Relaxed structures: R-3c IrF3(10-14) on Fd-3m Ge(110)

2 cells of IrF3(10-14) on 3 of Ge(110), with [20-2-1] along [1-1-2]; the film is strained by +0.2% and −4.3% in the plane and +1.0% along its normal. The learned potential PET-MAD placed the film on the substrate, for up to three pairs of terminations. DFT then relaxed up to 6 Å on each side of the interface, with the rest of the substrate held and the rest of the film rigid, and the same atoms of each slab alone.

The strained slab of R-3c IrF3(10-14) alone (84 F and 28 Ir atoms), relaxed in r2SCAN+rVV10:
112
Lattice="4.0008 5.658 0 -8.0016 5.658 0 0 0 33.6" pbc="T T F"
F 2.578 4.655 7.145
F -1.423 7.484 7.145
F -0.415 4.992 7.794
F -4.415 7.82 7.794
F 1.167 2.829 8.729
F -2.834 5.658 8.729
Ir -1.047 6.522 8.729
F 0.77 7.348 8.674
Ir -5.048 9.351 8.729
F -3.23 10.176 8.674
Ir -3.012 3.673 8.764
Ir -7.013 6.502 8.764
F -1.247 3.139 9.605
F -5.248 5.969 9.605
F 2.069 5.261 9.692
F -1.932 8.09 9.692
F -0.647 5.59 10.511
F -4.648 8.418 10.511
F 0.053 0.935 10.554
F -3.947 3.764 10.554
Ir -0.887 2.454 11.436
F 0.903 3.315 11.444
Ir -4.887 5.283 11.436
Ir 1.103 5.298 11.438
F -3.097 6.145 11.444
F 1.314 7.272 11.429
Ir -2.898 8.127 11.438
F -2.687 10.101 11.428
F -1.84 3.985 12.329
F 2.872 4.937 12.332
F -5.84 6.814 12.329
F -1.129 7.766 12.332
F -0.497 1.665 13.244
F -4.497 4.494 13.244
F 0.206 5.414 13.243
F -3.795 8.243 13.243
F -2.942 2.159 14.126
F 1.488 3.269 14.126
Ir -2.73 4.129 14.123
F -6.943 4.988 14.126
F -2.512 6.098 14.126
Ir -6.731 6.958 14.123
Ir -0.727 6.956 14.124
Ir -4.727 9.785 14.124
F -0.962 3.77 15.008
F 2.346 5.67 15.009
F -4.963 6.599 15.008
F -1.655 8.499 15.009
F 0.383 1.42 15.92
F -3.618 4.249 15.92
F -0.32 6.158 15.921
F -4.321 8.987 15.921
F -2.336 2.105 16.802
Ir -0.55 2.963 16.801
F 1.236 3.824 16.803
F -6.336 4.934 16.802
Ir -4.551 5.792 16.801
Ir 1.448 5.794 16.8
F -2.765 6.652 16.803
Ir -2.553 8.623 16.8
F -1.479 4.506 17.686
F 3.216 5.434 17.684
F -5.479 7.335 17.686
F -0.785 8.264 17.684
F -0.143 2.164 18.598
F -4.144 4.993 18.598
F 0.56 5.914 18.596
F -3.441 8.743 18.596
F -2.588 2.659 19.48
F 1.842 3.769 19.479
Ir -2.376 4.629 19.477
F -6.589 5.488 19.48
F -2.159 6.598 19.479
Ir -6.377 7.458 19.477
Ir -0.373 7.456 19.478
Ir -4.374 10.285 19.478
F -0.608 4.27 20.361
F 2.699 6.17 20.363
F -4.609 7.099 20.361
F -1.302 8.999 20.363
F 0.741 1.957 21.276
F -3.26 4.785 21.276
F 0.039 6.647 21.267
F -3.962 9.476 21.267
F -1.995 2.632 22.173
Ir -0.201 3.495 22.18
F 1.602 4.339 22.182
F -5.996 5.461 22.173
Ir -4.202 6.324 22.18
Ir 1.807 6.311 22.167
F -2.399 7.168 22.182
Ir -2.193 9.14 22.167
F -0.446 0.391 23.12
F -4.447 3.22 23.12
F -1.134 5.017 23.1
F -5.135 7.846 23.1
F 0.84 6.367 23.912
F -3.161 9.196 23.912
F 0.175 2.798 24.032
F -3.826 5.627 24.032
F -2.262 3.117 24.934
F 2.131 4.289 24.937
Ir -2.089 5.12 24.863
F -6.263 5.946 24.934
F -1.87 7.118 24.937
Ir -6.09 7.949 24.863
Ir -0.045 7.924 24.89
Ir -4.046 10.753 24.89
F -0.587 0.974 25.884
F -4.588 3.803 25.884
F 0.261 6.876 26.445
F -3.74 9.705 26.445

The interface (84 F, 66 Ge, 6 H and 28 Ir atoms), relaxed in r2SCAN+rVV10:
184
Lattice="4.0008 5.658 0 -8.0016 5.658 0 0 0 56" pbc="T T F"
H 0.011 1.942 7.538
H -6 5.136 7.534
H -1.999 5.136 7.534
H 2.002 5.136 7.534
H -3.99 7.6 7.538
H 0.011 7.6 7.538
Ge -3.997 2.852 8.78
Ge 0.004 2.852 8.78
Ge -1.997 4.229 8.78
Ge 2.004 4.229 8.78
Ge -3.997 8.509 8.78
Ge -1.997 9.887 8.78
Ge 0.004 1.418 10.751
Ge -5.998 5.659 10.751
Ge -1.997 5.659 10.751
Ge 2.004 5.659 10.751
Ge -3.997 7.076 10.751
Ge 0.004 7.076 10.751
Ge -3.999 2.829 12.753
Ge 0.002 2.829 12.753
Ge -5.999 4.246 12.753
Ge -1.998 4.246 12.753
Ge 2.003 4.246 12.753
Ge -3.999 8.487 12.753
Ge 0 1.415 14.754
Ge -6.001 5.658 14.754
Ge -2 5.658 14.754
Ge 2 5.658 14.754
Ge -4.001 7.072 14.754
Ge 0 7.072 14.754
Ge -4.001 2.829 16.754
Ge 0 2.829 16.754
Ge -6.001 4.244 16.754
Ge -2 4.244 16.754
Ge 2 4.244 16.754
Ge -4.001 8.487 16.754
Ge 0 1.415 18.755
Ge -6.001 5.658 18.755
Ge -2 5.658 18.755
Ge 2 5.658 18.755
Ge -4.001 7.072 18.755
Ge 0 7.072 18.755
Ge -4.001 2.829 20.755
Ge 0 2.829 20.755
Ge -6.001 4.244 20.755
Ge -2 4.244 20.755
Ge 2 4.244 20.755
Ge -4.001 8.487 20.755
Ge 0 1.415 22.756
Ge -6.001 5.658 22.756
Ge -2 5.658 22.756
Ge 2 5.658 22.756
Ge -4.001 7.072 22.756
Ge 0 7.072 22.756
Ge -4.008 2.866 24.704
Ge 2.021 4.232 24.722
Ge 0.025 2.813 24.775
Ge -1.99 4.243 24.763
Ge -6.007 4.251 24.773
Ge -4.001 8.479 24.766
Ge 2.039 5.802 26.585
Ge -0.007 7.103 26.641
Ge -1.996 5.707 26.715
Ge -4.018 7.02 26.746
Ge 0.137 1.361 26.762
Ge -5.959 5.468 26.916
Ge -0.151 3.128 28.439
Ge 2.004 4.292 28.444
Ge -2.156 4.443 28.752
Ge 0.386 8.151 28.755
Ge -4.581 8.122 28.869
Ge -1.692 9.639 29.023
F -4.553 5.39 29.931
F 2.826 5.002 30
F -0.405 2.635 30.235
F -1.463 7.24 30.21
F -7.053 6.168 30.476
F 0.246 5.135 30.735
Ir -3.372 9.861 30.769
Ir -5.288 7.05 30.858
Ir 0.391 7.137 30.903
Ir -1.516 4.217 31.009
F -3.301 3.379 31.375
F -3.626 7.976 31.39
F 1.755 2.913 31.845
F -2.507 5.719 31.859
F 2.217 6.794 31.851
F -1.728 9.486 31.851
F -4.298 10.177 32.678
F -5.105 6.163 32.821
F -1.002 3.504 32.923
F -0.421 7.092 32.91
F 0.522 1.115 33.641
F 0.949 5.055 33.646
Ir 2.715 5.947 33.643
Ir 0.776 3.076 33.676
Ir -3.33 5.851 33.687
Ir -1.329 8.682 33.691
F -3.544 3.883 33.758
F -3.104 7.82 33.77
F -5.457 8.351 34.539
F -2.231 1.798 34.56
F -6.237 4.607 34.55
F -1.548 5.551 34.572
F -0.169 3.198 35.468
F 3.132 5.111 35.467
F -4.169 6.027 35.468
F -0.869 7.939 35.467
F -2.888 3.886 36.35
Ir -1.101 4.743 36.347
F 0.683 5.604 36.349
F -6.889 6.715 36.35
Ir -5.102 7.572 36.347
Ir 0.896 7.574 36.348
F -3.318 8.433 36.349
Ir -3.104 10.403 36.348
F -1.34 1.555 37.233
F 1.972 3.461 37.231
F -5.341 4.384 37.233
F -2.029 6.29 37.231
F -0.692 3.946 38.143
F -4.693 6.775 38.143
F 0.008 7.692 38.145
F -3.993 10.521 38.145
Ir -0.924 0.75 39.024
F 0.859 1.611 39.026
Ir -4.925 3.579 39.024
Ir 1.073 3.581 39.025
F -3.141 4.44 39.026
F 1.29 5.551 39.026
Ir -2.928 6.41 39.025
F -2.711 8.38 39.026
F -1.852 2.297 39.908
F -5.853 5.126 39.908
F -1.163 6.048 39.91
F -5.164 8.877 39.91
F 0.185 3.698 40.821
F 3.486 5.611 40.82
F -3.816 6.527 40.821
F -0.515 8.44 40.82
Ir -2.751 2.416 41.701
F -2.535 4.386 41.703
Ir -6.752 5.245 41.701
Ir -0.748 5.243 41.701
F 1.036 6.104 41.703
F -6.535 7.215 41.703
Ir -4.748 8.072 41.701
F -2.965 8.934 41.703
F -0.987 2.055 42.586
F 2.325 3.961 42.585
F -4.987 4.884 42.586
F -1.676 6.79 42.585
F -0.308 4.46 43.498
F -4.309 7.289 43.498
F 0.364 8.221 43.498
F -3.637 11.05 43.498
Ir -0.565 1.272 44.404
F 1.232 2.121 44.414
Ir -4.565 4.101 44.404
Ir 1.449 4.092 44.404
F -2.769 4.95 44.414
F 1.651 6.068 44.421
Ir -2.552 6.921 44.404
F -2.35 8.897 44.421
F -1.52 2.816 45.302
F -5.521 5.645 45.302
F -0.779 6.534 45.305
F -4.78 9.363 45.305
F -0.089 0.458 46.164
F -4.09 3.287 46.164
F 0.522 4.263 46.164
F -3.478 7.092 46.164
Ir -2.282 3.067 47.129
Ir -6.283 5.896 47.129
Ir -0.279 5.898 47.13
Ir -4.279 8.727 47.13
F -2.104 5.05 47.229
F 1.534 6.721 47.212
F -6.105 7.879 47.229
F -2.467 9.55 47.212
F -0.843 3.032 48.373
F -4.843 5.861 48.373
F -0.786 7.248 48.374
F -4.786 10.077 48.374

The strained slab of R-3c IrF3(10-14) alone (84 F and 28 Ir atoms), relaxed in r2SCAN+rVV10:
112
Lattice="4.0008 5.658 0 -8.0016 5.658 0 0 0 32" pbc="T T F"
F -0.714 3.191 6.664
F 3.248 4.63 6.659
F -4.715 6.019 6.664
F -0.753 7.46 6.66
F -3.12 3.67 7.877
Ir -1.298 4.479 7.927
F 0.498 5.356 7.881
F -7.12 6.498 7.876
Ir -5.3 7.307 7.927
Ir 0.653 7.342 7.926
F -3.503 8.184 7.88
Ir -3.348 10.17 7.926
F -1.532 1.461 8.894
F 1.887 3.287 8.894
F -5.533 4.291 8.894
F -2.115 6.117 8.894
F -0.841 3.921 9.772
F -4.842 6.749 9.772
F -0.025 7.589 9.771
F -4.026 10.417 9.771
F 0.738 1.49 10.63
Ir 0.937 3.466 10.63
F -3.263 4.318 10.63
F 1.157 5.437 10.632
Ir -3.064 6.295 10.63
Ir 2.955 6.283 10.629
F -2.844 8.265 10.632
Ir -1.046 9.113 10.63
F -1.976 2.154 11.534
F -5.977 4.984 11.533
F -1.312 5.928 11.533
F -5.312 8.757 11.533
F 0.06 3.584 12.445
F 3.361 5.497 12.444
F -3.941 6.413 12.445
F -0.64 8.326 12.444
Ir -2.876 2.303 13.326
F -2.66 4.273 13.328
Ir -6.877 5.132 13.326
Ir -0.873 5.13 13.325
F 0.911 5.991 13.327
F -6.66 7.102 13.328
Ir -4.873 7.958 13.325
F -3.09 8.82 13.327
F -1.112 1.941 14.21
F 2.2 3.848 14.209
F -5.112 4.77 14.21
F -1.801 6.676 14.209
F -0.464 4.332 15.121
F -4.464 7.161 15.121
F 0.237 8.078 15.122
F -3.764 10.907 15.122
Ir -0.696 1.136 16.002
F 1.088 1.997 16.004
Ir -4.697 3.965 16.002
Ir 1.302 3.967 16.002
F -2.913 4.826 16.004
F 1.518 5.937 16.004
Ir -2.699 6.796 16.002
F -2.483 8.766 16.004
F -1.624 2.683 16.886
F -5.625 5.512 16.886
F -0.935 6.435 16.887
F -4.936 9.264 16.887
F -0.287 0.339 17.798
F -4.287 3.168 17.798
F 0.414 4.085 17.799
F -3.587 6.913 17.799
Ir -2.522 2.803 18.679
F -2.306 4.773 18.681
Ir -6.523 5.632 18.679
Ir -0.519 5.63 18.678
F 1.265 6.491 18.681
F -6.307 7.602 18.681
Ir -4.52 8.459 18.678
F -2.736 9.32 18.681
F -0.758 2.441 19.564
F 2.554 4.348 19.563
F -4.759 5.27 19.564
F -1.447 7.176 19.563
F -3.408 2.949 20.476
F -0.08 4.846 20.476
F -7.409 5.778 20.476
F -4.081 7.675 20.476
Ir -0.336 1.658 21.382
F 1.46 2.507 21.392
Ir -4.337 4.487 21.382
Ir 1.678 4.478 21.382
F -2.541 5.336 21.392
F 1.879 6.454 21.399
Ir -2.323 7.307 21.382
F -2.122 9.283 21.399
F -1.292 3.202 22.28
F -5.292 6.031 22.28
F -0.551 6.92 22.282
F -4.552 9.749 22.282
F 0.139 0.844 23.142
F -3.862 3.673 23.142
F 0.751 4.65 23.142
F -3.25 7.479 23.142
Ir -2.054 3.454 24.107
Ir -6.055 6.283 24.107
Ir -0.05 6.285 24.108
Ir -4.051 9.114 24.108
F -1.876 5.436 24.206
F 1.762 7.108 24.19
F -5.877 8.265 24.206
F -2.239 9.937 24.19
F -0.614 3.418 25.351
F -4.615 6.247 25.351
F -0.557 7.634 25.352
F -4.558 10.463 25.352

The interface (84 F, 66 Ge, 6 H and 28 Ir atoms), relaxed in r2SCAN+rVV10:
184
Lattice="4.0008 5.658 0 -8.0016 5.658 0 0 0 56" pbc="T T F"
H 0.011 1.942 7.187
H -6 5.136 7.184
H -1.999 5.136 7.184
H 2.002 5.136 7.184
H -3.99 7.6 7.187
H 0.011 7.6 7.187
Ge -3.997 2.852 8.429
Ge 0.004 2.852 8.429
Ge -1.997 4.229 8.429
Ge 2.004 4.229 8.429
Ge -3.997 8.509 8.429
Ge -1.997 9.887 8.429
Ge 0.004 1.418 10.4
Ge -5.998 5.659 10.401
Ge -1.997 5.659 10.401
Ge 2.004 5.659 10.401
Ge -3.997 7.076 10.4
Ge 0.004 7.076 10.4
Ge -3.999 2.829 12.403
Ge 0.002 2.829 12.403
Ge -5.999 4.246 12.403
Ge -1.998 4.246 12.403
Ge 2.003 4.246 12.403
Ge -3.999 8.487 12.403
Ge 0 1.415 14.404
Ge -6.001 5.658 14.404
Ge -2 5.658 14.404
Ge 2 5.658 14.404
Ge -4.001 7.072 14.404
Ge 0 7.072 14.404
Ge -4.001 2.829 16.404
Ge 0 2.829 16.404
Ge -6.001 4.244 16.404
Ge -2 4.244 16.404
Ge 2 4.244 16.404
Ge -4.001 8.487 16.404
Ge 0 1.415 18.404
Ge -6.001 5.658 18.404
Ge -2 5.658 18.404
Ge 2 5.658 18.404
Ge -4.001 7.072 18.404
Ge 0 7.072 18.404
Ge -4.001 2.829 20.405
Ge 0 2.829 20.405
Ge -6.001 4.244 20.405
Ge -2 4.244 20.405
Ge 2 4.244 20.405
Ge -4.001 8.487 20.405
Ge 0 1.415 22.405
Ge -6.001 5.658 22.405
Ge -2 5.658 22.405
Ge 2 5.658 22.405
Ge -4.001 7.072 22.405
Ge 0 7.072 22.405
Ge -1.943 4.191 24.3
Ge -2.007 9.817 24.325
Ge -4.084 8.521 24.391
Ge 0.019 2.743 24.502
Ge -3.948 2.799 24.461
Ge 1.949 4.299 24.485
Ge -1.95 5.869 26.035
Ge -6.2 5.645 26.204
Ge -4.124 6.953 26.287
Ge 2.158 5.664 26.593
Ge 0.11 7.121 26.568
Ge 0.057 1.667 26.777
Ge -2.248 4.513 27.923
Ge -2.209 9.642 27.998
Ge -3.948 7.928 28.545
Ge -4.108 2.986 28.577
Ge 2.096 4.306 28.876
F -2.15 6.2 29.116
F -6.081 5.443 29.231
Ge -0.364 3.878 29.28
F -1.549 2.287 29.491
F 3.185 5.715 29.728
Ir -5.034 8.415 30.523
F 1.121 1.906 30.585
Ir -3.143 2.599 30.714
F 0.652 6.27 30.695
Ir -1.198 5.421 30.818
F -2.992 4.587 30.94
Ir -7.155 5.588 30.908
F -3.288 9.28 30.978
F 1.86 4.169 31.814
F -5.419 5.258 31.831
F -2.288 7.057 31.75
F -1.423 2.383 31.946
F -0.289 8.445 32.398
F -4.747 7.607 32.479
F -0.722 4.766 32.637
F 3.915 5.642 32.676
F -3.264 5.174 33.536
Ir -3.096 7.164 33.545
Ir -1.013 1.493 33.623
F 0.79 2.333 33.576
Ir -5.045 4.295 33.555
Ir 0.984 4.315 33.582
F 1.189 6.299 33.572
F -2.857 9.135 33.594
F -1.994 3.015 34.472
F 2.728 3.907 34.474
F -5.934 5.822 34.495
F -1.343 6.744 34.472
F -0.639 0.649 35.385
F -4.64 3.478 35.385
F 0.061 4.394 35.387
F -3.94 7.223 35.387
F 1.343 2.253 36.269
Ir -2.875 3.112 36.267
F -2.658 5.082 36.269
Ir -6.875 5.941 36.267
Ir -0.871 5.939 36.266
F 0.913 6.801 36.268
Ir -4.872 8.768 36.266
F -3.088 9.63 36.268
F -1.11 2.751 37.152
F 2.201 4.657 37.15
F -5.111 5.58 37.152
F -1.799 7.486 37.15
F 0.238 0.401 38.063
F -3.763 3.23 38.063
F -0.462 5.142 38.062
F -4.463 7.971 38.062
Ir -0.695 1.946 38.943
F 1.089 2.807 38.945
Ir -4.695 4.775 38.943
Ir 1.303 4.777 38.944
F -2.912 5.636 38.945
F 1.519 6.747 38.945
Ir -2.698 7.606 38.944
F -2.482 9.576 38.945
F -1.623 3.493 39.827
F 3.067 4.415 39.828
F -5.623 6.322 39.827
F -0.934 7.244 39.828
F -0.285 1.149 40.739
F -4.286 3.978 40.739
F 0.415 4.894 40.74
F -3.586 7.723 40.74
F 1.696 2.753 41.622
Ir -2.521 3.612 41.62
F -2.305 5.582 41.622
Ir -6.522 6.441 41.62
Ir -0.518 6.439 41.619
F 1.266 7.301 41.622
Ir -4.519 9.268 41.619
F -2.735 10.13 41.622
F -0.757 3.251 42.505
F 2.555 5.157 42.504
F -4.758 6.08 42.505
F -1.446 7.986 42.504
F 0.592 0.918 43.414
F -3.409 3.747 43.414
F -0.09 5.65 43.415
F -4.09 8.479 43.415
F -2.116 1.619 44.322
Ir -0.323 2.473 44.31
F 1.472 3.325 44.321
F -6.117 4.448 44.322
Ir -4.324 5.302 44.31
Ir 1.679 5.301 44.312
F -2.529 6.154 44.321
Ir -2.321 8.13 44.312
F -1.229 3.982 45.268
F 3.404 4.951 45.279
F -5.23 6.811 45.268
F -0.597 7.779 45.279
F 0.061 1.701 46.121
F -3.939 4.53 46.121
F 0.809 5.384 46.117
F -3.192 8.213 46.117
F -2.423 1.956 47.107
F 1.919 3.129 47.149
Ir -2.291 3.945 47.069
F -6.424 4.785 47.107
F -2.082 5.958 47.149
Ir -6.291 6.774 47.069
Ir -0.257 6.763 47.074
Ir -4.258 9.592 47.074
F -3.208 3.846 48.732
F 0.001 5.88 48.736
F -7.208 6.675 48.732
F -4 8.71 48.736

The strained slab of R-3c IrF3(10-14) alone (84 F and 28 Ir atoms), relaxed in r2SCAN+rVV10:
112
Lattice="4.0008 5.658 0 -8.0016 5.658 0 0 0 33.6" pbc="T T F"
F -0.131 8.341 7.132
F -0.71 4.476 7.252
F -6.136 5.433 7.286
F 3.179 5.655 7.942
F -3.029 4.623 8.693
F 0.994 1.838 8.82
Ir -3.271 2.637 8.772
Ir -1.194 5.417 8.783
F 0.59 6.304 8.783
Ir -7.171 5.508 8.87
Ir -5.212 8.359 8.902
F -3.389 9.184 8.868
F 1.716 4.21 9.717
F -1.539 2.4 9.844
F -5.364 5.179 9.791
F -2.036 6.996 9.824
F 3.792 5.591 10.636
F -3.899 2.84 10.67
F -0.836 4.882 10.673
F -4.746 7.492 10.66
F 0.721 2.352 11.514
Ir -4.978 4.314 11.543
Ir 0.914 4.331 11.532
F -2.782 9.125 11.537
Ir -1.069 1.489 11.557
F -3.198 5.179 11.566
F 1.141 6.298 11.582
Ir -2.997 7.151 11.56
F 2.67 3.895 12.42
F -5.984 5.815 12.428
F -1.941 3.051 12.464
F -1.252 6.801 12.466
F -0.626 0.673 13.354
F -4.627 3.502 13.354
F 0.074 4.418 13.356
F -3.926 7.247 13.356
F 1.356 2.278 14.238
Ir -2.861 3.137 14.236
F -2.645 5.107 14.238
Ir -6.862 5.966 14.236
Ir -0.858 5.963 14.235
F 0.926 6.825 14.237
Ir -4.859 8.793 14.235
F -3.075 9.654 14.237
F -1.097 2.775 15.121
F 2.215 4.681 15.119
F -5.098 5.604 15.121
F -1.786 7.51 15.119
F 0.251 0.425 16.032
F -3.75 3.254 16.032
F -0.449 5.166 16.031
F -4.45 7.995 16.031
Ir -0.681 1.97 16.912
F 1.102 2.831 16.914
Ir -4.682 4.799 16.912
Ir 1.316 4.801 16.913
F -2.898 5.66 16.914
F 1.533 6.771 16.914
Ir -2.685 7.63 16.913
F -2.468 9.6 16.914
F -1.609 3.517 17.796
F 3.081 4.44 17.797
F -5.61 6.346 17.796
F -0.92 7.269 17.797
F -0.272 1.173 18.708
F -4.273 4.002 18.708
F 0.428 4.918 18.709
F -3.573 7.747 18.709
F 1.709 2.778 19.591
Ir -2.508 3.637 19.589
F -2.292 5.607 19.591
Ir -6.509 6.466 19.589
Ir -0.505 6.463 19.588
F 1.279 7.325 19.591
Ir -4.505 9.293 19.588
F -2.722 10.154 19.591
F -0.744 3.275 20.474
F 2.568 5.181 20.473
F -4.744 6.104 20.474
F -1.433 8.011 20.473
F 0.606 0.942 21.384
F -3.395 3.771 21.384
F -0.076 5.674 21.384
F -4.077 8.503 21.384
F -2.103 1.643 22.291
Ir -0.31 2.497 22.279
F 1.486 3.349 22.29
F -6.104 4.472 22.291
Ir -4.31 5.326 22.279
Ir 1.693 5.325 22.281
F -2.515 6.178 22.29
Ir -2.308 8.154 22.281
F -1.216 4.007 23.237
F 3.417 4.975 23.248
F -5.217 6.836 23.237
F -0.584 7.804 23.248
F 0.075 1.725 24.09
F -3.926 4.554 24.09
F 0.822 5.408 24.086
F -3.179 8.237 24.086
Ir -2.277 3.969 25.038
Ir -6.278 6.798 25.038
Ir -0.244 6.787 25.043
Ir -4.245 9.616 25.043
F -2.41 1.981 25.076
F 1.932 3.154 25.118
F -6.41 4.81 25.076
F -2.069 5.983 25.118
F -3.194 3.87 26.701
F 0.014 5.905 26.705
F -7.195 6.699 26.701
F -3.986 8.734 26.705
